Relaxed structures: P-6m2 NbN(10-10) on P21/m TiS3(001)

6 cells of NbN(10-10) on 3 of TiS3(001), with [1-210] along [1-10]; the film is strained by +3.0% and −2.7% in the plane and −0.2% along its normal. The learned potential PET-MAD placed the film on the substrate, for up to three pairs of terminations. DFT then relaxed up to 6 Å on each side of the interface, with the rest of the substrate held and the rest of the film rigid, and the same atoms of each slab alone.

The interface (30 N, 30 Nb, 54 S and 18 Ti atoms), relaxed in r2SCAN+rVV10:
132
Lattice="3.4028 4.9879 0 -6.8057 4.9879 0 0 0 50.4" pbc="T T F"
S -2.558 1.92 6.778
S 0.845 1.92 6.778
S -5.95 4.876 6.774
S -2.547 4.876 6.774
S 0.856 4.876 6.774
S -2.558 6.908 6.778
Ti -0.851 0.904 8.274
Ti -4.253 5.892 8.274
Ti -0.85 5.892 8.274
S -4.253 3.399 9.174
S -0.85 3.399 9.174
S -4.253 8.387 9.174
S -5.954 5.888 10.038
S -2.551 5.888 10.038
S 0.852 5.888 10.038
Ti -2.552 3.394 10.934
Ti 0.851 3.394 10.934
Ti -2.552 8.382 10.934
S -0.851 2.369 12.423
S -4.253 4.398 12.45
S -0.851 4.398 12.45
S 2.552 4.398 12.45
S -4.253 7.357 12.423
S -0.851 7.357 12.423
S -2.552 3.06 15.511
S 0.851 3.06 15.511
S -5.955 6.018 15.484
S -2.552 6.018 15.484
S 0.851 6.018 15.484
S -2.552 8.047 15.511
Ti -0.851 2.034 17
Ti -4.253 7.022 17
Ti -0.851 7.022 17
S -4.253 4.532 17.898
S -0.851 4.532 17.898
S 2.552 4.532 17.898
S -2.552 2.034 18.773
S 0.851 2.034 18.773
S -2.552 7.022 18.773
Ti -5.955 4.531 19.67
Ti -2.552 4.531 19.67
Ti 0.851 4.531 19.67
S -4.253 3.506 21.159
S -0.851 3.506 21.159
S -4.253 5.535 21.187
S -0.851 5.535 21.187
S 2.552 5.535 21.187
S -4.253 8.494 21.159
S -2.552 2.167 24.221
S 0.851 2.167 24.221
S -2.552 4.196 24.248
S 0.851 4.196 24.248
S -2.552 7.155 24.221
S -2.552 9.184 24.248
Ti -4.253 3.171 25.737
Ti -0.851 3.171 25.737
Ti -4.253 8.159 25.737
S -0.854 0.672 26.619
S -4.25 5.673 26.617
S -0.85 5.668 26.629
S -2.552 3.171 27.5
S 0.856 3.174 27.507
S -2.557 8.155 27.508
Ti -5.954 5.665 28.375
Ti -2.556 5.676 28.393
Ti 0.855 5.658 28.395
S -0.775 1.722 29.824
S -4.324 4.62 29.821
S -0.956 4.651 29.913
S 2.488 4.682 29.946
S -4.193 6.649 29.939
S -0.745 6.675 29.928
N -1.454 2.306 32.876
N -3.718 3.968 32.877
N 0.257 4.801 32.875
N -5.988 5.631 32.865
N -2.027 6.46 32.875
N -4.287 8.125 32.895
Nb -0.033 6.878 33.449
Nb 0.534 2.72 33.463
Nb -1.737 4.384 33.451
Nb 2.235 5.214 33.456
Nb -4.005 6.048 33.457
Nb -2.303 8.542 33.464
N -0.601 3.553 35.216
N -2.869 5.215 35.214
N 1.1 6.047 35.213
N -5.14 6.876 35.218
N -1.168 7.708 35.216
N -3.435 9.373 35.218
Nb -0.318 1.474 36.049
Nb -2.586 3.137 36.047
Nb 1.384 3.968 36.049
Nb -4.854 4.799 36.05
Nb -0.884 5.631 36.047
Nb -3.153 7.293 36.05
N -1.451 2.306 37.757
N -3.719 3.969 37.757
N 0.251 4.8 37.757
N -5.988 5.631 37.757
N -2.018 6.463 37.757
N -4.286 8.125 37.757
Nb 0.532 2.721 38.602
Nb -1.737 4.383 38.602
Nb 2.233 5.215 38.602
Nb -4.005 6.046 38.602
Nb -0.035 6.877 38.602
Nb -2.304 8.54 38.602
N -0.602 3.553 40.309
N -2.871 5.216 40.309
N 1.099 6.047 40.309
N -5.139 6.878 40.309
N -1.169 7.71 40.309
N -3.438 9.372 40.309
Nb -0.319 1.475 41.161
Nb -2.588 3.138 41.161
Nb 1.382 3.969 41.161
Nb -4.856 4.801 41.161
Nb -0.886 5.632 41.161
Nb -3.155 7.294 41.161
N -1.453 2.308 42.858
N -3.721 3.97 42.858
N 0.249 4.801 42.858
N -5.99 5.633 42.858
N -2.02 6.464 42.858
N -4.288 8.127 42.858
Nb 0.531 2.725 43.676
Nb -1.737 4.388 43.676
Nb 2.233 5.219 43.676
Nb -4.006 6.05 43.676
Nb -0.036 6.881 43.676
Nb -2.304 8.544 43.676

The strained slab of P-6m2 NbN(10-10) alone (30 N and 30 Nb atoms), relaxed in r2SCAN+rVV10:
60
Lattice="3.4028 4.9879 0 -6.8057 4.9879 0 0 0 24" pbc="T T F"
N -1.45 2.305 6.614
N -3.719 3.968 6.614
N 0.251 4.799 6.614
N -5.987 5.63 6.614
N -2.017 6.462 6.614
N -4.286 8.124 6.614
Nb 0.535 2.721 7.206
Nb -1.734 4.383 7.206
Nb 2.236 5.215 7.206
Nb -4.002 6.046 7.206
Nb -0.032 6.877 7.206
Nb -2.301 8.54 7.206
N -0.599 3.552 8.964
N -2.868 5.215 8.964
N 1.102 6.046 8.964
N -5.136 6.877 8.964
N -1.166 7.709 8.964
N -3.435 9.371 8.964
Nb -0.316 1.474 9.799
Nb -2.584 3.136 9.799
Nb 1.386 3.968 9.799
Nb -4.853 4.799 9.799
Nb -0.883 5.63 9.799
Nb -3.151 7.293 9.799
N -1.449 2.306 11.509
N -3.717 3.969 11.509
N 0.253 4.8 11.509
N -5.986 5.631 11.509
N -2.016 6.463 11.509
N -4.284 8.126 11.509
Nb 0.534 2.721 12.354
Nb -1.735 4.383 12.354
Nb 2.235 5.215 12.354
Nb -4.003 6.046 12.354
Nb -0.033 6.877 12.354
Nb -2.302 8.54 12.354
N -0.6 3.553 14.06
N -2.869 5.216 14.06
N 1.101 6.047 14.06
N -5.137 6.878 14.06
N -1.167 7.71 14.06
N -3.436 9.372 14.06
Nb -0.317 1.475 14.913
Nb -2.586 3.138 14.913
Nb 1.384 3.969 14.913
Nb -4.854 4.801 14.913
Nb -0.884 5.632 14.913
Nb -3.153 7.294 14.913
N -1.451 2.308 16.609
N -3.719 3.97 16.609
N 0.251 4.802 16.609
N -5.988 5.633 16.609
N -2.018 6.464 16.609
N -4.286 8.127 16.609
Nb 0.534 2.725 17.427
Nb -1.735 4.388 17.427
Nb 2.235 5.219 17.427
Nb -4.004 6.05 17.427
Nb -0.034 6.882 17.427
Nb -2.302 8.544 17.427
